Relaxed crystal structures

CaGeO3 (Cmcm), relaxed in r2SCAN+rVV10:
{"group": "Cmcm", "cell": {"a": 2.917, "b": 9.941, "c": 7.11}, "sites": [["Ca", "4c", 0, 0.2558, 0.25], ["Ge", "4a", 0, 0, 0], ["O", "4c", 0, 0.936, 0.25], ["O", "8f", 0, 0.3752, 0.5484]]}

MgSiO3 (Cmcm), relaxed in r2SCAN+rVV10:
{"group": "Cmcm", "cell": {"a": 2.68, "b": 9.058, "c": 6.639}, "sites": [["Mg", "4c", 0, 0.2595, 0.25], ["Si", "4a", 0, 0, 0], ["O", "4c", 0, 0.9269, 0.25], ["O", "8f", 0, 0.3733, 0.5561]]}

MgSnO3 (Cmcm), relaxed in r2SCAN+rVV10:
{"group": "Cmcm", "cell": {"a": 2.988, "b": 9.736, "c": 7.359}, "sites": [["Mg", "4c", 0, 0.2586, 0.25], ["Sn", "4a", 0, 0, 0], ["O", "4c", 0, 0.9018, 0.25], ["O", "8f", 0, 0.363, 0.5693]]}

CaSnO3 (Cmcm), relaxed in r2SCAN+rVV10:
{"group": "Cmcm", "cell": {"a": 3.116, "b": 10.304, "c": 7.516}, "sites": [["Ca", "4c", 0, 0.2565, 0.25], ["Sn", "4a", 0, 0, 0], ["O", "4c", 0, 0.9216, 0.25], ["O", "8f", 0, 0.3692, 0.5561]]}
